Relaxed surfaces of As3S2 (P-4m2)

Miller indices refer to the conventional cell with roughly a = 7.0 Å, c = 6.4 Å. A slab's termination, or an adsorbate's site, needn't be the most stable one. Unless it was free, the lattice is the bulk crystal's, which may come from another functional.

A (101) slab (18 As and 12 S atoms), relaxed in r2SCAN+rVV10 with the first 10 atoms held:
30
Lattice="7.1703 0 0 0 9.4722 0 0 0 26.3247" pbc="T T F"
As 1.305 7.13 11.625
As 5.865 7.13 11.625
S 1.647 9.336 11.659
S 5.523 9.336 11.659
As 3.585 2.665 11.939
As 0 0.564 12.993
As 3.585 4.041 13.533
S 1.647 6.842 13.812
S 5.523 6.842 13.812
As 0 8.06 14.699
As 3.585 8.346 6.825
As 1.305 3.107 6.875
As 5.865 3.107 6.875
S 1.653 5.308 6.99
S 5.517 5.308 6.99
As 0 5.961 8.335
As 3.585 9.197 8.742
S 1.648 2.74 9.047
S 5.522 2.74 9.047
As 0 3.923 9.976
S 1.643 3.858 16.282
S 5.527 3.858 16.282
As 1.31 1.658 16.431
As 5.86 1.658 16.431
As 3.585 6.795 16.74
As 0 4.67 17.556
As 3.585 8.002 18.458
S 1.648 1.55 18.631
S 5.523 1.55 18.631
As 0 2.838 19.406

A (111) slab (18 As and 12 S atoms), relaxed in r2SCAN+rVV10 with the first 13 atoms held:
30
Lattice="9.4722 0 0 4.0445 8.5654 0 0 0 26.1552" pbc="T T F"
S 0.136 0.086 10.862
As 2.342 0.391 11.021
As 9.476 6.005 11.371
As 2.342 2.577 12.449
S 9.608 2.844 12.664
S 6.675 7.474 12.664
As 8.909 0.736 12.88
As 6.807 4.314 13.958
As 5.457 8.368 14.308
S 2.63 1.667 14.467
S 9.608 6.089 14.784
As 11.814 6.394 14.943
As 5.431 3.442 15.293
S 3.912 3.399 6.887
As 6.101 3.803 6.97
S 6.631 1.9 8.009
As 6.134 5.423 9.015
As 3.4 3.309 9.053
S 3.96 5.408 9.526
As 5.563 2.139 9.949
As 10.498 7.199 9.973
S 6.713 3.947 10.581
As 7.73 0.021 16.378
S 5.521 0.27 16.593
S 2.645 4.931 16.596
As 8.886 6.719 16.798
As 10.341 2.165 17.536
As 10.868 5.818 18.229
As 2.156 0.759 18.416
S 12.079 7.679 18.394

A (112) slab (24 As and 16 S atoms), relaxed in r2SCAN+rVV10 with the first 16 atoms held:
40
Lattice="10.1403 0 0 0 11.8801 0 0 0 25.2709" pbc="T T F"
As 0 11.841 10.416
As 0.923 4.897 10.543
S 2.33 6.45 11.315
S 7.811 6.45 11.315
As 0.923 8.002 12.086
As 0 1.058 12.214
As 4.147 2.145 12.223
S 0 4.461 12.528
S 5.07 4.11 12.742
As 9.217 6.426 13.048
As 5.07 7.513 13.057
As 5.993 0.57 13.185
S 2.74 2.122 13.956
S 7.4 2.122 13.956
As 5.993 3.674 14.728
As 5.07 8.611 14.855
As 4.298 10.709 6.766
S 5.116 0.787 7.449
As 6.055 9.114 7.841
S 2.717 10.585 8.331
As 4.429 5.073 8.633
S 7.349 10.647 8.814
As 6.131 4.095 9.376
As 5.843 0.265 9.491
As 9.219 6.468 9.582
S 4.943 8.574 9.694
S 0.001 8.43 10.099
As 3.93 10.498 10.2
As 9 9.953 15.071
S 5.071 0.142 15.172
S 10.013 11.878 15.577
As 4.148 2.104 15.689
As 0.772 8.307 15.78
As 1.061 4.476 15.895
S 2.279 9.804 16.457
As 9.499 3.498 16.638
S 7.787 9.866 16.94
As 0.985 11.337 17.43
S 0.046 7.785 17.821
As 9.368 9.742 18.505

A (102) slab (24 As and 16 S atoms), relaxed in r2SCAN+rVV10 with the first 14 atoms held:
40
Lattice="7.1703 0 0 0 15.6193 0 0 0 26.1388" pbc="T T F"
As 3.585 15.59 11.582
S 1.647 9.976 11.781
S 5.523 9.976 11.781
As 0 13.269 11.958
As 1.305 4.324 12.623
As 5.865 4.324 12.623
As 0 10.872 12.993
S 1.647 6.418 13.317
S 5.523 6.418 13.317
As 3.585 0.805 13.516
As 3.585 9.006 14.424
S 1.647 3.393 14.623
S 5.523 3.393 14.623
As 0 6.685 14.799
As 1.305 2.135 6.887
As 5.866 2.135 6.887
S 1.655 4.159 7.754
S 5.516 4.159 7.754
As 3.585 7.157 8.423
S 1.65 1.031 8.791
S 5.52 1.031 8.791
As 0 4.296 9.24
As 1.303 10.905 9.784
As 5.867 10.905 9.784
As 0 1.81 10.071
As 3.585 7.234 10.519
S 1.647 12.996 10.481
S 5.523 12.996 10.481
As 1.31 13.218 15.574
As 5.86 13.218 15.574
As 0 4.292 15.834
S 1.643 15.366 16.07
S 5.527 15.366 16.07
As 3.585 9.711 16.404
As 3.585 2.424 17.363
As 0 0.151 17.523
S 1.648 12.475 17.648
S 5.522 12.475 17.648
As 0 13.482 18.762
As 3.585 3.363 19.236

A (001) slab (18 As and 12 S atoms), relaxed in r2SCAN+rVV10 with the first 13 atoms held:
30
Lattice="7.1703 0 0 0 7.1703 0 0 0 31.8741" pbc="T T F"
As 3.585 3.585 12.555
As 0 1.305 13.13
As 0 5.865 13.13
S 1.647 1.647 14.597
S 5.523 1.647 14.597
S 1.647 5.523 14.597
S 5.523 5.523 14.597
As 1.305 0 16.064
As 5.865 0 16.064
As 3.585 3.585 16.638
As 3.585 3.585 18.745
As 0 1.305 19.319
As 0 5.865 19.319
As 0 1.303 6.876
As 0 5.868 6.876
S 1.648 1.648 8.334
S 5.523 1.648 8.334
S 1.648 5.522 8.334
S 5.523 5.522 8.334
As 1.312 0 9.797
As 5.858 0 9.797
As 3.585 3.585 10.45
S 1.647 1.643 20.785
S 5.523 1.643 20.785
S 1.647 5.527 20.785
S 5.523 5.527 20.785
As 1.305 0 22.256
As 5.865 0 22.256
As 3.585 3.585 22.986
As 3.585 3.585 25.081
